Relaxed structures: F-43m ZnSe(100) on Pnnm FeP2(101)

2 cells of ZnSe(100) on 1 of FeP2(101), with [001] along [10-1]; the film is strained by −0.4% and −0.5% in the plane and +0.6% along its normal. The learned potential PET-MAD placed the film on the substrate, for up to three pairs of terminations. DFT then relaxed up to 6 Å on each side of the interface, with the rest of the substrate held and the rest of the film rigid, and the same atoms of each slab alone.

The interface (20 Fe, 40 P, 14 Se and 14 Zn atoms), relaxed in r2SCAN+rVV10:
88
Lattice="5.6158 0 0 0 5.6211 0 0 0 56" pbc="T T F"
P 5.399 3.595 7.335
P 2.589 4.847 7.333
Fe 3.391 2.865 7.68
Fe 0.584 5.574 7.677
P 4.145 0.76 7.817
P 1.336 2.056 7.818
P 4.111 3.536 9.575
P 1.305 4.899 9.572
Fe 4.841 0.008 9.983
Fe 2.03 2.805 9.982
P 2.793 0.748 10.361
P 5.598 2.064 10.362
P 2.808 3.545 11.92
P 0 4.886 11.92
Fe 3.544 0 12.326
Fe 0.736 2.811 12.326
P 1.471 0.735 12.731
P 4.279 2.076 12.731
P 1.499 3.545 14.294
P 4.307 4.886 14.294
Fe 2.235 0 14.7
Fe 5.043 2.811 14.7
P 0.163 0.735 15.105
P 2.971 2.076 15.105
P 0.191 3.545 16.668
P 2.999 4.886 16.668
Fe 0.927 0 17.074
Fe 3.735 2.811 17.074
P 4.47 0.735 17.479
P 1.662 2.076 17.479
P 4.498 3.545 19.042
P 1.69 4.886 19.042
Fe 5.234 0 19.448
Fe 2.426 2.811 19.448
P 3.162 0.735 19.853
P 0.354 2.076 19.853
P 3.19 3.545 21.416
P 0.382 4.886 21.416
Fe 3.925 0 21.822
Fe 1.117 2.811 21.822
P 1.853 0.735 22.227
P 4.661 2.076 22.227
P 1.881 3.545 23.79
P 4.689 4.886 23.79
Fe 2.617 0 24.196
Fe 5.425 2.811 24.196
P 0.561 0.738 24.591
P 3.352 2.079 24.605
P 3.385 4.873 26.141
P 0.559 3.556 26.174
Fe 4.12 2.825 26.548
Fe 1.314 5.619 26.593
P 4.866 0.742 26.93
P 2.027 2.101 26.998
P 4.872 3.557 28.581
P 2.054 4.856 28.608
Fe 5.606 0.018 28.945
Fe 2.85 2.77 28.882
P 3.603 0.774 29.069
P 0.697 2.091 29.311
Zn 1.441 3.405 31.026
Se 3.507 2.382 31.523
Se 0.322 5.391 31.469
Zn 1.825 1.149 32.833
Zn 4.577 4.019 32.958
Se 0.414 2.56 34.316
Se 3.165 5.393 34.351
Zn 4.617 1.169 35.741
Zn 1.79 3.955 35.757
Se 3.204 2.564 37.165
Se 0.396 5.375 37.165
Zn 1.8 1.159 38.585
Zn 4.608 3.97 38.585
Se 0.396 2.564 40.005
Se 3.204 5.375 40.005
Zn 4.608 1.159 41.425
Zn 1.8 3.97 41.425
Se 3.204 2.564 42.845
Se 0.396 5.375 42.845
Zn 1.8 1.159 44.265
Zn 4.608 3.97 44.265
Se 0.386 2.571 45.685
Se 3.209 5.365 45.684
Zn 4.604 1.159 47.118
Zn 1.796 3.969 47.119
Se 3.027 2.39 48.59
Se 0.572 5.554 48.589
Zn 4.604 3.975 48.716

The strained slab of F-43m ZnSe(100) alone (14 Se and 14 Zn atoms), relaxed in r2SCAN+rVV10:
28
Lattice="5.6158 0 0 0 5.6211 0 0 0 30.72" pbc="T T F"
Zn 1.823 3.991 6.654
Se 3.404 2.408 6.777
Se 0.244 5.572 6.778
Zn 1.827 1.176 8.247
Zn 4.635 3.988 8.245
Se 0.434 2.594 9.685
Se 3.219 5.38 9.685
Zn 4.635 1.176 11.089
Zn 1.827 3.986 11.11
Se 3.228 2.579 12.515
Se 0.42 5.389 12.515
Zn 1.824 1.174 13.935
Zn 4.632 3.984 13.935
Se 0.42 2.579 15.355
Se 3.228 5.389 15.355
Zn 4.632 1.174 16.775
Zn 1.824 3.984 16.775
Se 3.228 2.579 18.195
Se 0.42 5.389 18.195
Zn 1.824 1.174 19.615
Zn 4.632 3.984 19.615
Se 0.411 2.585 21.036
Se 3.234 5.379 21.035
Zn 4.628 1.174 22.469
Zn 1.821 3.984 22.47
Se 3.052 2.405 23.94
Se 0.596 5.568 23.94
Zn 4.629 3.99 24.066

The interface (20 Fe, 40 P, 14 Se and 14 Zn atoms), relaxed in r2SCAN+rVV10:
88
Lattice="5.6158 0 0 0 5.6211 0 0 0 56" pbc="T T F"
P 5.399 3.595 6.559
P 2.589 4.847 6.558
Fe 3.391 2.865 6.904
Fe 0.584 5.574 6.901
P 4.145 0.76 7.042
P 1.336 2.056 7.042
P 4.111 3.536 8.799
P 1.305 4.899 8.796
Fe 4.841 0.008 9.207
Fe 2.03 2.805 9.206
P 2.793 0.748 9.586
P 5.598 2.064 9.587
P 2.808 3.545 11.144
P 0 4.886 11.144
Fe 3.544 0 11.55
Fe 0.736 2.811 11.55
P 1.471 0.735 11.955
P 4.279 2.076 11.955
P 1.499 3.545 13.518
P 4.307 4.886 13.518
Fe 2.235 0 13.924
Fe 5.043 2.811 13.924
P 0.163 0.735 14.329
P 2.971 2.076 14.329
P 0.191 3.545 15.892
P 2.999 4.886 15.892
Fe 0.927 0 16.298
Fe 3.735 2.811 16.298
P 4.47 0.735 16.703
P 1.662 2.076 16.703
P 4.498 3.545 18.267
P 1.69 4.886 18.267
Fe 5.234 0 18.672
Fe 2.426 2.811 18.672
P 3.162 0.735 19.078
P 0.354 2.076 19.078
P 3.19 3.545 20.641
P 0.382 4.886 20.641
Fe 3.925 0 21.046
Fe 1.117 2.811 21.046
P 1.853 0.735 21.452
P 4.661 2.076 21.452
P 1.881 3.545 23.015
P 4.689 4.886 23.015
Fe 2.617 0 23.42
Fe 5.425 2.811 23.42
P 0.548 0.733 23.833
P 3.36 2.076 23.823
P 0.565 3.552 25.386
P 3.369 4.882 25.398
Fe 4.119 2.815 25.803
Fe 1.312 5.614 25.802
P 4.851 0.739 26.181
P 2.049 2.068 26.159
P 4.776 3.569 27.848
P 1.961 4.87 27.894
Fe 5.557 0.072 28.133
Fe 2.716 2.797 28.133
P 3.455 0.793 28.474
P 0.724 2.088 28.451
Se 4.435 5.415 30.242
Zn 2.981 3.433 30.512
Zn 0.641 1.318 30.861
Se 1.852 5.275 32.146
Se 4.627 2.581 32.225
Zn 3.222 1.106 33.582
Zn 0.371 4.038 33.63
Se 1.8 2.556 34.988
Se 4.594 5.384 35.061
Zn 0.385 1.164 36.441
Zn 3.193 3.975 36.441
Se 4.597 2.57 37.86
Se 1.789 5.38 37.86
Zn 3.193 1.164 39.28
Zn 0.385 3.975 39.28
Se 1.789 2.57 40.7
Se 4.597 5.38 40.7
Zn 0.385 1.164 42.12
Zn 3.193 3.975 42.12
Se 4.597 2.57 43.54
Se 1.789 5.38 43.54
Zn 3.205 1.18 44.954
Zn 0.369 3.962 44.955
Se 1.789 2.571 46.392
Se 4.596 5.382 46.391
Zn 0.729 0.825 47.722
Zn 2.849 4.323 47.721
Se 1.78 5.374 49.449

The strained slab of F-43m ZnSe(100) alone (14 Se and 14 Zn atoms), relaxed in r2SCAN+rVV10:
28
Lattice="5.6158 0 0 0 5.6211 0 0 0 33.6" pbc="T T F"
Se 4.448 5.523 6.614
Zn 5.49 0.951 8.361
Zn 3.398 4.478 8.36
Se 4.442 2.713 9.694
Se 1.636 5.523 9.695
Zn 3.022 1.325 11.127
Zn 0.252 4.097 11.126
Se 4.444 5.52 12.53
Se 1.635 2.71 12.555
Zn 0.232 1.303 13.958
Zn 3.04 4.114 13.958
Se 4.444 2.708 15.378
Se 1.636 5.519 15.378
Zn 3.04 1.303 16.797
Zn 0.232 4.114 16.797
Se 1.636 2.708 18.218
Se 4.444 5.519 18.218
Zn 0.232 1.303 19.637
Zn 3.04 4.114 19.637
Se 4.444 2.708 21.057
Se 1.636 5.519 21.057
Zn 3.053 1.319 22.471
Zn 0.217 4.101 22.472
Se 1.636 2.71 23.909
Se 4.444 5.521 23.908
Zn 0.576 0.963 25.239
Zn 2.697 4.462 25.239
Se 1.627 5.513 26.966
